Relaxed point defects in SnGe9 (I-4m2)

Each is one defect in a periodic cell, named by the atoms that it adds and removes. Nearby atoms may have rearranged, and its site needn't be the most stable one. Unless it was free, the lattice is the bulk crystal's, which may come from another functional.

One Sn vacancy (Ge81Sn8, charge -4), loosely relaxed in r2SCAN+rVV10:
89
Lattice="12.1821 0 0 0 12.1821 0 6.091 6.091 14.3892" pbc="T T T"
Sn 4.029 4.034 -0.001
Sn 8.149 4.027 0
Sn 8.142 8.142 -0.001
Sn 12.18 3.892 0.093
Sn 12.173 8.288 0.094
Ge 12.189 1.459 1.271
Ge 12.176 10.717 1.271
Ge 12.181 6.089 1.536
Ge 4.041 1.978 1.599
Ge 8.156 1.971 1.603
Ge 4.047 6.091 1.59
Ge 8.135 6.086 1.588
Ge 4.036 10.202 1.605
Ge 8.15 10.195 1.602
Ge 1.921 1.983 2.885
Ge 10.275 1.982 2.891
Ge 1.915 10.191 2.888
Ge 10.266 10.188 2.892
Ge 6.097 2.016 2.961
Ge 2.001 6.088 2.984
Ge 6.092 6.091 2.977
Ge 10.177 6.089 2.986
Ge 6.093 10.162 2.963
Ge 2.006 4.015 4.336
Ge 10.174 4.017 4.338
Ge 2.009 8.164 4.335
Ge 10.175 8.163 4.341
Ge 6.091 4.048 4.375
Ge 6.092 8.135 4.377
Ge 2.031 12.18 4.371
Ge 6.091 12.183 4.395
Ge 10.156 12.18 4.372
Ge 4.038 4.052 5.761
Ge 8.139 4.051 5.762
Ge 12.178 4.062 5.781
Ge 4.039 8.131 5.762
Ge 8.139 8.128 5.764
Ge 12.182 8.122 5.782
Ge 4.048 12.181 5.788
Ge 8.133 12.182 5.788
Ge 12.182 12.182 5.802
Ge 4.05 6.094 7.173
Ge 8.129 6.091 7.175
Ge 12.183 6.094 7.194
Ge 12.183 10.144 7.215
Ge 4.057 10.151 7.194
Ge 8.123 10.151 7.193
Ge 4.059 14.216 7.194
Ge 8.124 14.217 7.193
Ge 12.18 14.224 7.212
Ge 6.088 6.089 8.587
Ge 10.149 6.09 8.604
Ge 14.211 6.094 8.607
Ge 6.089 10.14 8.598
Ge 10.14 10.13 8.627
Ge 14.22 10.132 8.627
Ge 6.089 14.224 8.599
Ge 10.14 14.232 8.625
Ge 14.218 14.234 8.624
Ge 6.083 8.123 10.013
Ge 6.086 12.183 9.993
Ge 10.134 12.184 10.012
Ge 14.219 12.185 10.011
Ge 6.086 16.245 10.018
Ge 10.105 16.268 10.05
Ge 10.103 8.099 10.051
Ge 14.254 8.102 10.053
Ge 14.253 16.268 10.05
Ge 12.177 8.099 11.403
Ge 8.103 12.193 11.425
Ge 12.175 12.184 11.411
Ge 16.247 12.185 11.425
Ge 12.177 16.275 11.403
Ge 8.07 8.016 11.498
Ge 16.281 8.011 11.5
Ge 8.071 16.372 11.499
Ge 16.279 16.361 11.5
Ge 8.066 10.135 12.785
Ge 12.179 10.143 12.802
Ge 16.294 10.13 12.785
Ge 12.176 14.231 12.798
Ge 16.286 14.243 12.786
Ge 8.06 14.252 12.784
Ge 12.183 6.097 12.853
Ge 7.548 6.108 13.117
Ge 16.815 6.094 13.123
Sn 9.984 6.088 14.295
Sn 14.382 6.083 14.297
Sn 10.117 14.24 14.388

One Ge vacancy (Ge80Sn9, charge -2), loosely relaxed in r2SCAN+rVV10:
89
Lattice="12.1821 0 0 0 12.1821 0 6.091 6.091 14.3892" pbc="T T T"
Sn 8.137 4.011 0.006
Sn 4.056 8.121 0.014
Sn 8.129 8.114 0.018
Sn 12.181 8.097 0.03
Sn 12.174 0.403 0.095
Sn 12.227 3.458 0.345
Ge 12.183 5.9 1.599
Ge 4.043 6.065 1.605
Ge 8.141 6.06 1.613
Ge 4.053 10.189 1.587
Ge 8.136 10.182 1.592
Ge 12.178 10.274 1.575
Ge 4.001 2.048 1.664
Ge 8.198 2.035 1.683
Ge 10.484 2.085 2.739
Ge 1.737 2.168 2.727
Ge 6.098 2.026 2.955
Ge 2.009 6.09 3.022
Ge 6.091 6.076 2.986
Ge 10.175 6.058 3.027
Ge 2.015 10.224 2.991
Ge 6.093 10.162 2.978
Ge 10.168 10.202 3.004
Ge 1.978 12.327 4.29
Ge 10.161 12.294 4.318
Ge 2.036 4.015 4.379
Ge 6.093 4.04 4.39
Ge 10.152 3.973 4.369
Ge 6.092 8.123 4.376
Ge 10.17 8.13 4.373
Ge 2.018 8.156 4.374
Ge 6.086 12.201 4.381
Ge 4.017 12.217 5.728
Ge 4.057 4.064 5.789
Ge 8.132 4.06 5.784
Ge 12.179 4.074 5.785
Ge 4.053 8.134 5.778
Ge 8.129 8.13 5.777
Ge 12.182 8.138 5.8
Ge 8.139 12.203 5.752
Ge 12.17 12.208 5.752
Ge 4.062 6.097 7.187
Ge 8.121 6.092 7.186
Ge 12.184 6.091 7.196
Ge 4.048 10.183 7.155
Ge 8.13 10.172 7.168
Ge 12.184 10.185 7.179
Ge 4.059 14.209 7.184
Ge 8.115 14.209 7.188
Ge 12.182 14.21 7.199
Ge 6.09 6.103 8.594
Ge 10.147 6.098 8.594
Ge 14.216 6.099 8.598
Ge 6.087 10.15 8.567
Ge 10.151 10.157 8.586
Ge 14.217 10.16 8.584
Ge 6.086 14.191 8.592
Ge 10.139 14.202 8.602
Ge 14.222 14.196 8.606
Ge 6.087 8.127 10.001
Ge 10.146 8.129 9.993
Ge 14.22 8.135 9.994
Ge 6.087 12.159 10.002
Ge 10.123 12.167 10.021
Ge 14.245 12.162 10.03
Ge 6.085 16.228 9.978
Ge 10.14 16.24 9.996
Ge 14.216 16.237 9.995
Ge 8.128 8.12 11.408
Ge 12.184 8.137 11.386
Ge 16.236 8.11 11.416
Ge 12.183 12.185 11.389
Ge 8.103 16.239 11.398
Ge 16.246 16.223 11.396
Ge 12.178 16.261 11.396
Ge 8.085 12.124 11.452
Ge 16.284 12.096 11.469
Ge 8.051 6.078 12.795
Ge 12.185 6.109 12.794
Ge 16.309 6.06 12.795
Ge 12.19 10.168 12.789
Ge 8.109 14.194 12.788
Ge 12.184 14.221 12.788
Ge 16.252 14.178 12.788
Ge 8.003 10.09 12.89
Ge 16.369 10.058 12.924
Sn 10.124 6.15 14.373
Sn 14.242 6.146 14.382
Sn 10.142 10.115 14.375

One Ge vacancy (Ge80Sn9, charge -4), loosely relaxed in r2SCAN+rVV10:
89
Lattice="12.1821 0 0 0 12.1821 0 6.091 6.091 14.3892" pbc="T T T"
Sn 4.05 8.123 0.009
Sn 8.137 8.118 0.008
Sn 12.185 8.123 0.037
Sn 12.177 3.579 0.346
Sn 12.181 0.482 0.356
Ge 12.188 5.982 1.53
Ge 12.186 10.257 1.536
Ge 4.048 6.069 1.6
Ge 8.148 6.064 1.599
Ge 4.045 10.176 1.601
Ge 8.146 10.172 1.597
Ge 3.951 2.035 1.665
Ge 8.229 2.03 1.662
Ge 1.628 2.019 2.7
Ge 10.556 2.023 2.696
Ge 6.092 2.026 2.927
Ge 1.999 6.062 2.995
Ge 6.098 6.076 2.979
Ge 10.195 6.056 2.997
Ge 1.997 10.164 3
Ge 6.096 10.162 2.978
Ge 10.19 10.165 2.998
Ge 2.011 3.961 4.31
Ge 10.177 3.957 4.316
Ge 2.012 12.268 4.314
Ge 10.181 12.271 4.313
Ge 6.094 4.036 4.381
Ge 2.035 8.114 4.371
Ge 6.095 8.121 4.377
Ge 10.157 8.113 4.369
Ge 6.096 12.204 4.382
Ge 4.033 12.19 5.75
Ge 8.15 4.049 5.754
Ge 4.032 4.05 5.75
Ge 12.183 4.067 5.763
Ge 4.058 8.12 5.785
Ge 8.129 8.119 5.783
Ge 12.183 8.122 5.786
Ge 8.155 12.193 5.751
Ge 12.186 12.175 5.766
Ge 4.063 6.078 7.178
Ge 8.124 6.078 7.178
Ge 12.184 6.088 7.188
Ge 4.061 10.165 7.177
Ge 8.125 10.165 7.175
Ge 12.184 10.159 7.189
Ge 4.06 14.212 7.178
Ge 8.12 14.214 7.179
Ge 12.184 14.216 7.18
Ge 6.091 6.089 8.593
Ge 10.149 6.092 8.595
Ge 14.214 6.095 8.594
Ge 10.15 10.145 8.595
Ge 14.214 10.147 8.596
Ge 6.09 10.152 8.59
Ge 6.087 14.211 8.584
Ge 10.149 14.212 8.593
Ge 14.213 14.213 8.597
Ge 6.091 8.123 10.01
Ge 10.128 8.121 10.012
Ge 14.237 8.123 10.013
Ge 6.084 12.189 9.996
Ge 10.133 12.179 10.004
Ge 14.223 12.179 10.009
Ge 6.09 16.237 9.997
Ge 10.135 16.247 10.005
Ge 14.229 16.25 10.009
Ge 8.111 8.126 11.45
Ge 12.18 8.122 11.388
Ge 16.25 8.13 11.449
Ge 8.103 12.155 11.426
Ge 12.176 12.178 11.398
Ge 16.25 12.157 11.432
Ge 8.104 16.279 11.428
Ge 12.178 16.254 11.394
Ge 16.257 16.285 11.433
Ge 12.172 6.097 12.802
Ge 12.175 10.152 12.801
Ge 8.105 14.217 12.78
Ge 12.184 14.219 12.792
Ge 16.265 14.222 12.781
Ge 7.963 6.105 12.875
Ge 16.389 6.11 12.884
Ge 7.969 10.152 12.875
Ge 16.388 10.154 12.877
Sn 10.102 6.131 14.373
Sn 14.243 6.127 14.372
Sn 10.106 10.117 14.373
Sn 14.246 10.113 14.368

One Ge vacancy (Ge80Sn9, charge -3, atomic moments summing to 0.6 μB), relaxed in r2SCAN+rVV10:
89
Lattice="12.1821 0 0 0 12.1821 0 6.091 6.091 14.3892" pbc="T T T"
Sn 4.052 8.125 0.012
Sn 8.134 8.117 0.012
Sn 12.183 8.107 0.039
Sn 12.174 0.438 0.191
Sn 12.199 3.507 0.33
Ge 12.186 5.93 1.567
Ge 4.044 6.067 1.604
Ge 8.144 6.061 1.606
Ge 4.048 10.187 1.596
Ge 8.142 10.179 1.595
Ge 12.183 10.273 1.557
Ge 3.978 2.043 1.674
Ge 8.213 2.035 1.677
Ge 1.688 2.096 2.723
Ge 10.51 2.057 2.724
Ge 6.096 2.026 2.938
Ge 2.004 6.075 3.013
Ge 6.094 6.077 2.984
Ge 10.184 6.056 3.013
Ge 2.006 10.201 3
Ge 6.095 10.163 2.979
Ge 10.179 10.189 3.003
Ge 2.033 3.988 4.348
Ge 10.161 3.965 4.341
Ge 2.005 12.305 4.306
Ge 10.168 12.289 4.316
Ge 6.096 4.038 4.385
Ge 2.026 8.138 4.373
Ge 6.094 8.123 4.378
Ge 10.163 8.123 4.369
Ge 6.093 12.205 4.382
Ge 4.029 12.2 5.743
Ge 4.049 4.059 5.775
Ge 8.142 4.056 5.77
Ge 12.182 4.07 5.767
Ge 4.055 8.128 5.784
Ge 8.13 8.127 5.781
Ge 12.181 8.129 5.794
Ge 8.147 12.195 5.754
Ge 12.18 12.192 5.753
Ge 4.065 6.089 7.186
Ge 8.12 6.087 7.183
Ge 12.182 6.085 7.189
Ge 4.06 10.175 7.172
Ge 8.126 10.169 7.176
Ge 12.185 10.175 7.181
Ge 4.062 14.21 7.182
Ge 8.116 14.211 7.182
Ge 12.184 14.213 7.183
Ge 6.091 6.1 8.599
Ge 10.147 6.097 8.593
Ge 14.213 6.097 8.593
Ge 6.091 10.145 8.587
Ge 10.152 10.151 8.589
Ge 14.215 10.153 8.588
Ge 6.087 14.198 8.592
Ge 10.145 14.207 8.592
Ge 14.215 14.204 8.598
Ge 6.09 8.124 10.016
Ge 10.138 8.126 10.002
Ge 14.225 8.128 10
Ge 6.087 12.171 10.003
Ge 10.128 12.175 10.009
Ge 14.233 12.172 10.016
Ge 6.087 16.233 9.988
Ge 10.136 16.242 9.997
Ge 14.219 16.242 9.998
Ge 8.124 8.121 11.43
Ge 12.182 8.132 11.388
Ge 16.236 8.118 11.43
Ge 8.096 12.136 11.441
Ge 16.265 12.124 11.448
Ge 12.178 12.181 11.39
Ge 16.247 16.25 11.411
Ge 8.104 16.255 11.411
Ge 12.176 16.259 11.394
Ge 8.015 6.087 12.83
Ge 12.178 6.104 12.799
Ge 16.337 6.081 12.83
Ge 12.183 10.163 12.797
Ge 8.105 14.204 12.785
Ge 12.184 14.22 12.788
Ge 16.261 14.197 12.783
Ge 7.989 10.118 12.881
Ge 16.376 10.104 12.895
Sn 10.114 6.146 14.377
Sn 14.241 6.141 14.38
Sn 10.123 10.112 14.376
Sn 14.239 10.105 14.381

One interstitial Sn atom (Ge81Sn10, charge +2), relaxed in r2SCAN+rVV10:
91
Lattice="12.1821 0 0 0 12.1821 0 6.091 6.091 14.3892" pbc="T T T"
Sn 12.182 4.345 0.05
Sn 4.072 8.113 0.035
Sn 8.105 8.124 0.037
Sn 12.178 8.111 0.002
Sn 12.186 11.875 0.03
Sn 4.082 4.058 0.055
Sn 8.097 4.069 0.053
Sn 4.083 12.167 0.054
Sn 8.101 12.176 0.054
Ge 4.111 2.021 1.645
Ge 8.08 2.031 1.642
Ge 8.113 6.105 1.649
Ge 4.075 10.131 1.649
Sn 12.196 2.004 1.651
Ge 4.074 6.096 1.65
Ge 8.117 10.141 1.651
Ge 12.183 6.238 1.79
Ge 12.186 9.99 1.788
Ge 6.093 6.092 3.05
Ge 6.094 10.15 3.048
Ge 2.168 2.026 3.107
Ge 6.096 2.03 3.055
Ge 10.029 2.027 3.09
Ge 2.081 6.1 3.08
Ge 10.103 6.098 3.081
Ge 2.084 10.137 3.076
Ge 10.107 10.139 3.081
Ge 6.095 4.066 4.441
Ge 6.094 8.124 4.445
Ge 6.093 12.179 4.438
Ge 2.052 4.071 4.461
Ge 10.128 4.065 4.458
Ge 2.057 8.12 4.481
Ge 10.13 8.121 4.482
Ge 2.056 12.171 4.457
Ge 10.126 12.178 4.456
Ge 4.076 4.065 5.847
Ge 12.178 4.053 5.81
Ge 12.181 8.122 5.833
Ge 4.077 12.175 5.847
Ge 8.104 12.177 5.847
Ge 12.18 12.192 5.802
Ge 8.105 4.07 5.85
Ge 4.082 8.121 5.86
Ge 8.101 8.122 5.86
Ge 4.067 6.091 7.237
Ge 8.112 6.097 7.243
Ge 12.179 6.082 7.2
Ge 4.065 10.154 7.237
Ge 8.115 10.154 7.236
Ge 12.179 10.17 7.195
Ge 4.06 14.213 7.222
Ge 8.116 14.215 7.223
Ge 12.181 14.213 7.198
Ge 6.083 6.068 8.632
Ge 10.157 6.074 8.603
Ge 14.199 6.07 8.597
Ge 6.085 10.182 8.623
Ge 10.16 10.175 8.597
Ge 14.196 10.177 8.595
Ge 6.086 14.218 8.609
Ge 10.156 14.212 8.59
Ge 14.201 14.213 8.594
Ge 14.117 8.127 9.942
Ge 6.076 8.129 9.976
Ge 10.241 8.13 9.952
Ge 6.079 12.206 10.012
Ge 10.159 12.199 9.995
Ge 14.183 12.198 9.995
Ge 6.083 16.228 10.018
Ge 10.166 16.23 9.994
Ge 14.186 16.233 9.996
Ge 8.202 8.127 11.337
Ge 16.143 8.139 11.334
Ge 12.18 8.125 11.442
Ge 8.124 12.227 11.373
Ge 12.17 12.198 11.408
Ge 16.215 12.231 11.375
Ge 8.132 16.206 11.373
Ge 12.174 16.235 11.41
Ge 16.217 16.214 11.376
Ge 8.18 6.041 12.775
Ge 12.184 6.079 12.799
Ge 16.186 6.055 12.772
Ge 8.172 10.213 12.781
Ge 12.181 10.175 12.798
Ge 16.19 10.218 12.78
Ge 8.141 14.218 12.816
Ge 12.18 14.217 12.806
Ge 16.214 14.223 12.815
Ge 6.098 8.126 13.004

One interstitial Sn atom (Ge81Sn10, charge -2), loosely relaxed in r2SCAN+rVV10:
91
Lattice="12.1821 0 0 0 12.1821 0 6.091 6.091 14.3892" pbc="T T T"
Sn 8.086 0.037 0.016
Sn 4.044 0.053 0.002
Sn 1.366 2.24 0.393
Sn 11.261 3.71 0.79
Ge 4.252 2.142 1.567
Ge 8.107 2.116 1.567
Ge 12.194 6.003 1.596
Ge 4.096 6.095 1.556
Ge 8.16 6.086 1.577
Ge 12.195 10.002 1.636
Ge 4.094 10.171 1.583
Ge 8.146 10.164 1.599
Ge 12.181 12.937 2.408
Ge 10.137 2.136 2.916
Ge 2.065 6.091 2.943
Ge 2.248 1.975 3.048
Ge 6.181 2.035 3.039
Ge 6.122 6.108 2.958
Ge 10.182 6.176 3.004
Ge 2.076 10.102 2.991
Ge 6.115 10.163 2.997
Ge 10.147 10.173 3.035
Ge 2.064 4.075 4.343
Ge 6.133 4.092 4.386
Ge 10.15 4.118 4.37
Ge 2.06 8.083 4.388
Ge 6.109 8.125 4.388
Ge 10.128 8.161 4.43
Ge 2.089 12.11 4.441
Ge 6.123 12.179 4.428
Ge 10.094 12.246 4.418
Ge 12.203 4.081 5.731
Ge 4.076 4.083 5.751
Ge 8.144 4.093 5.79
Ge 4.078 8.119 5.794
Ge 8.111 8.141 5.828
Ge 12.198 8.139 5.776
Ge 4.108 12.144 5.827
Ge 12.176 12.167 5.768
Ge 8.11 12.143 5.852
Ge 4.07 14.233 7.133
Ge 12.226 14.235 7.107
Ge 4.077 6.092 7.183
Ge 8.13 6.103 7.201
Ge 12.205 6.101 7.155
Ge 4.099 10.133 7.226
Ge 12.206 10.161 7.189
Ge 8.13 14.235 7.163
Ge 8.099 10.142 7.253
Ge 10.203 14.237 8.492
Ge 14.223 14.234 8.533
Ge 6.082 14.254 8.527
Ge 6.098 6.114 8.587
Ge 10.18 6.104 8.561
Ge 14.221 6.118 8.577
Ge 10.172 10.148 8.58
Ge 14.227 10.154 8.589
Ge 6.091 10.141 8.656
Ge 10.198 12.234 9.891
Ge 14.234 12.213 9.945
Ge 6.115 12.26 9.931
Ge 10.185 16.236 9.915
Ge 14.218 16.255 9.949
Ge 6.125 8.105 10.024
Ge 10.164 8.12 9.975
Ge 14.23 8.139 10.004
Ge 6.087 16.258 9.95
Ge 8.181 12.219 11.262
Ge 12.191 12.216 11.324
Ge 16.264 12.231 11.322
Ge 8.149 16.239 11.288
Ge 8.16 8.24 11.404
Ge 12.179 8.151 11.377
Ge 16.257 8.191 11.387
Ge 12.188 16.263 11.354
Ge 16.236 16.275 11.36
Ge 8.164 6.084 12.675
Ge 16.164 6.144 12.732
Ge 12.089 10.207 12.738
Ge 8.146 14.223 12.684
Ge 12.197 14.235 12.747
Ge 16.256 14.24 12.747
Ge 12.166 6.109 12.761
Ge 16.383 10.242 12.761
Ge 7.684 10.326 12.759
Sn 9.971 10.235 14.239
Sn 6.064 18.024 14.232
Sn 14.183 10.201 14.265
Sn 6.131 14.085 14.329
Sn 10.149 14.234 14.344
Sn 14.228 14.224 14.37

One interstitial Sn atom (Ge81Sn10, charge -4), loosely relaxed in r2SCAN+rVV10:
91
Lattice="12.1821 0 0 0 12.1821 0 6.091 6.091 14.3892" pbc="T T T"
Sn 4.042 4.024 0.02
Sn 8.127 8.205 0.024
Sn 4.056 8.151 0.073
Sn 10.868 10.679 0.287
Sn 1.095 11.896 0.808
Ge 4.064 1.944 1.584
Ge 8.12 2.02 1.57
Ge 12.214 1.959 1.587
Ge 12.156 6.027 1.589
Ge 4.038 6.069 1.627
Ge 8.099 6.116 1.588
Ge 4.14 10.239 1.63
Ge 7.986 10.266 1.644
Ge 12.258 9.018 2.478
Ge 10.162 2.049 2.944
Ge 6.084 1.997 2.972
Ge 2.042 2.162 3.009
Ge 2.007 6.109 3.034
Ge 6.077 6.056 3.017
Ge 10.122 6.063 2.991
Ge 10.076 10.129 3.011
Ge 2.117 10.245 3.018
Ge 6.042 10.034 3.097
Ge 10.145 12.202 4.317
Ge 6.098 4.017 4.409
Ge 10.146 4.047 4.385
Ge 10.066 8.078 4.421
Ge 6.074 12.144 4.385
Ge 2.043 12.284 4.372
Ge 2.067 4.113 4.456
Ge 6.057 8.037 4.497
Ge 2.091 8.136 4.459
Ge 12.157 8.079 5.748
Ge 8.139 12.178 5.734
Ge 12.153 12.197 5.723
Ge 8.124 4.043 5.812
Ge 12.17 4.072 5.798
Ge 4.038 12.201 5.776
Ge 4.084 4.066 5.852
Ge 4.063 8.027 5.904
Ge 8.083 8.033 5.868
Ge 12.128 10.15 7.088
Ge 4.041 10.164 7.149
Ge 8.126 10.158 7.136
Ge 12.143 6.092 7.209
Ge 4.048 14.19 7.203
Ge 8.121 14.177 7.178
Ge 12.132 14.202 7.167
Ge 4.078 6.044 7.315
Ge 8.076 6.039 7.277
Ge 14.142 10.147 8.48
Ge 6.092 10.218 8.499
Ge 10.127 6.073 8.63
Ge 14.163 6.051 8.607
Ge 10.14 10.15 8.558
Ge 6.09 14.167 8.562
Ge 10.123 14.236 8.623
Ge 14.162 14.191 8.557
Ge 6.084 6.053 8.714
Ge 14.147 8.149 9.906
Ge 6.102 8.236 9.889
Ge 14.147 12.135 9.913
Ge 10.131 8.132 9.986
Ge 6.07 12.172 9.986
Ge 10.118 12.18 9.982
Ge 6.063 16.132 9.981
Ge 14.134 16.195 9.977
Ge 10.09 16.266 10.076
Ge 16.213 8.181 11.201
Ge 8.084 8.161 11.349
Ge 16.157 12.125 11.309
Ge 16.187 16.23 11.302
Ge 12.172 8.115 11.374
Ge 8.1 12.203 11.417
Ge 12.15 12.2 11.38
Ge 8.016 16.287 11.444
Ge 12.152 16.276 11.444
Ge 16.784 6.157 12.426
Ge 7.223 6.191 12.556
Ge 16.209 10.118 12.711
Ge 16.189 14.154 12.685
Ge 8.103 10.159 12.776
Ge 12.149 10.163 12.762
Ge 8.132 14.247 12.81
Ge 12.165 14.219 12.814
Ge 12.28 6.138 12.856
Sn 10.003 6.076 14.219
Sn 14.513 6.146 14.275
Sn 18.218 14.162 14.318
Sn 18.226 10.059 14.356
Sn 14.194 10.164 14.366

One interstitial Sn atom (Ge81Sn10, charge +1, atomic moments summing to 0.5 μB), loosely relaxed in r2SCAN+rVV10:
91
Lattice="12.1821 0 0 0 12.1821 0 6.091 6.091 14.3892" pbc="T T T"
Sn 4.077 4.055 0.048
Sn 8.092 4.071 0.049
Sn 12.18 4.374 0.026
Sn 4.073 8.116 0.03
Sn 8.102 8.123 0.031
Sn 12.176 11.838 0.017
Sn 4.072 12.176 0.049
Sn 8.093 12.177 0.048
Ge 4.115 2.026 1.647
Ge 8.073 2.033 1.635
Sn 12.19 2.006 1.618
Ge 4.074 6.095 1.642
Ge 8.102 6.105 1.646
Ge 4.078 10.136 1.644
Ge 8.111 10.143 1.646
Ge 12.18 6.241 1.786
Ge 12.188 9.978 1.789
Ge 6.092 10.144 3.05
Ge 2.156 2.028 3.089
Ge 6.097 2.028 3.059
Ge 10.032 2.027 3.079
Ge 2.081 6.106 3.072
Ge 6.087 6.095 3.052
Ge 10.097 6.104 3.074
Ge 2.087 10.136 3.075
Ge 10.104 10.137 3.077
Ge 6.094 4.067 4.442
Ge 10.125 4.068 4.448
Ge 2.055 12.176 4.449
Ge 6.094 12.173 4.442
Ge 2.054 4.073 4.45
Ge 2.058 8.122 4.482
Ge 6.086 8.123 4.452
Ge 10.125 8.121 4.483
Ge 10.125 12.178 4.453
Ge 4.073 4.069 5.847
Ge 8.107 4.073 5.848
Ge 12.179 4.062 5.795
Ge 12.18 8.122 5.833
Ge 4.074 12.169 5.846
Ge 12.179 12.186 5.794
Ge 4.077 8.121 5.872
Ge 8.096 8.123 5.865
Ge 8.105 12.167 5.852
Ge 4.063 6.088 7.249
Ge 8.11 6.096 7.25
Ge 12.184 6.08 7.203
Ge 4.061 10.156 7.25
Ge 12.182 10.171 7.196
Ge 4.063 14.212 7.218
Ge 8.118 14.214 7.217
Ge 12.183 14.217 7.173
Ge 8.107 10.151 7.252
Ge 6.082 6.076 8.645
Ge 10.161 6.08 8.605
Ge 14.197 6.081 8.611
Ge 6.078 10.175 8.644
Ge 10.164 10.171 8.599
Ge 14.191 10.164 8.608
Ge 6.089 14.216 8.608
Ge 10.168 14.218 8.57
Ge 14.194 14.214 8.577
Ge 6.082 8.129 10.014
Ge 10.232 8.13 9.963
Ge 14.168 8.127 9.982
Ge 6.081 12.211 10.019
Ge 10.169 12.211 9.976
Ge 14.182 12.206 9.981
Ge 6.077 16.224 10.019
Ge 10.165 16.226 9.983
Ge 14.18 16.226 9.983
Ge 8.199 8.133 11.371
Ge 12.188 8.126 11.426
Ge 16.189 8.128 11.414
Ge 8.144 12.237 11.364
Ge 12.173 12.195 11.402
Ge 16.204 12.233 11.366
Ge 8.136 16.2 11.364
Ge 12.171 16.24 11.405
Ge 16.201 16.203 11.373
Ge 8.17 6.03 12.773
Ge 16.184 6.028 12.783
Ge 12.174 6.088 12.797
Ge 8.17 10.229 12.777
Ge 12.178 10.167 12.795
Ge 16.188 10.235 12.787
Ge 8.147 14.222 12.805
Ge 12.179 14.219 12.798
Ge 16.21 14.216 12.804
Ge 6.146 8.116 13.091
Sn 6.088 14.2 14.379

One interstitial Sn atom (Ge81Sn10, charge -1, atomic moments summing to 0.5 μB), loosely relaxed in r2SCAN+rVV10:
91
Lattice="12.1821 0 0 0 12.1821 0 6.091 6.091 14.3892" pbc="T T T"
Sn 4.049 0.049 0.015
Sn 8.111 0.027 0.005
Sn 1.487 2.112 0.557
Ge 8.214 2.071 1.595
Ge 4.066 6.102 1.571
Ge 8.117 6.114 1.586
Ge 12.155 6.096 1.617
Ge 12.188 10.093 1.641
Ge 4.087 10.163 1.58
Ge 8.136 10.164 1.594
Ge 4.345 2.074 1.666
Ge 12.097 12.952 2.409
Ge 10.176 2.083 3.011
Ge 2.036 6.101 2.958
Ge 6.09 6.103 2.98
Ge 10.131 6.12 3.003
Ge 2.072 10.114 2.984
Ge 6.108 10.162 2.985
Ge 10.132 10.169 3.026
Ge 2.278 2.028 3.108
Ge 6.293 2.029 3.081
Ge 2.066 4.108 4.383
Ge 6.138 4.091 4.411
Ge 10.142 4.101 4.4
Ge 2.046 8.107 4.393
Ge 6.095 8.131 4.387
Ge 10.129 8.137 4.403
Ge 2.058 12.128 4.418
Ge 6.131 12.166 4.431
Ge 10.068 12.209 4.44
Ge 4.079 4.088 5.78
Ge 8.134 4.105 5.823
Ge 12.195 4.089 5.753
Ge 4.067 8.124 5.793
Ge 8.107 8.131 5.811
Ge 12.181 8.133 5.775
Ge 4.087 12.155 5.802
Ge 12.161 12.167 5.762
Ge 8.093 12.141 5.866
Ge 4.051 14.221 7.14
Ge 12.205 14.225 7.106
Ge 4.078 6.106 7.193
Ge 8.117 6.12 7.223
Ge 12.184 6.106 7.171
Ge 4.085 10.146 7.204
Ge 8.105 10.129 7.245
Ge 12.189 10.16 7.179
Ge 8.113 14.227 7.177
Ge 6.059 14.232 8.538
Ge 10.189 14.23 8.497
Ge 14.2 14.229 8.528
Ge 6.086 6.112 8.61
Ge 10.161 6.116 8.588
Ge 14.21 6.107 8.57
Ge 6.082 10.138 8.63
Ge 10.164 10.146 8.583
Ge 14.213 10.159 8.567
Ge 6.071 12.223 9.942
Ge 10.182 12.225 9.901
Ge 14.192 12.213 9.934
Ge 6.077 16.234 9.95
Ge 10.181 16.226 9.915
Ge 14.201 16.243 9.941
Ge 6.097 8.127 10.025
Ge 10.141 8.141 10.005
Ge 14.197 8.14 9.968
Ge 8.143 12.267 11.249
Ge 12.17 12.2 11.346
Ge 16.209 12.229 11.328
Ge 8.143 16.203 11.271
Ge 16.221 16.238 11.343
Ge 12.175 8.136 11.386
Ge 16.217 8.15 11.361
Ge 8.115 8.191 11.418
Ge 12.18 16.259 11.357
Ge 8.164 6.025 12.674
Ge 16.163 6.106 12.702
Ge 16.125 10.208 12.695
Ge 7.993 10.34 12.702
Ge 8.122 14.226 12.718
Ge 12.18 14.226 12.744
Ge 12.171 6.101 12.774
Ge 12.108 10.183 12.756
Ge 16.24 14.224 12.764
Sn 6.045 18.073 14.22
Sn 10.144 14.226 14.348
Sn 10.054 10.162 14.351
Sn 14.141 10.177 14.365
Sn 18.063 10.219 14.354
Sn 6.104 14.178 14.359
Sn 14.204 14.232 14.364
